Relaxed crystal structures

Zn2Ta2O7 (C2/m), relaxed in HSE06:
{"group": "C2/m", "cell": {"a": 6.701, "b": 8.6, "c": 5.342, "beta": 103.96}, "sites": [["Zn", "4g", 0, 0.3143, 0], ["Ta", "4i", 0.2494, 0, 0.3949], ["O", "2c", 0, 0, 0.5], ["O", "4i", 0.4509, 0, 0.7249], ["O", "8j", 0.2115, 0.1789, 0.2053]]}

Zn2As2O7 (C2/m), relaxed in HSE06:
{"group": "C2/m", "cell": {"a": 6.689, "b": 8.492, "c": 4.805, "beta": 104.93}, "sites": [["Zn", "4g", 0, 0.3086, 0], ["As", "4i", 0.2286, 0, 0.403], ["O", "2c", 0, 0, 0.5], ["O", "4i", 0.4034, 0, 0.7239], ["O", "8j", 0.2292, 0.1638, 0.2118]]}

Mg2V2O7 (C2/m), relaxed in HSE06:
{"group": "C2/m", "cell": {"a": 6.44, "b": 8.588, "c": 4.922, "beta": 103.09}, "sites": [["Mg", "4g", 0, 0.3155, 0], ["V", "4i", 0.2408, 0, 0.3974], ["O", "2c", 0, 0, 0.5], ["O", "4i", 0.4149, 0, 0.7208], ["O", "8j", 0.2294, 0.1631, 0.2069]]}
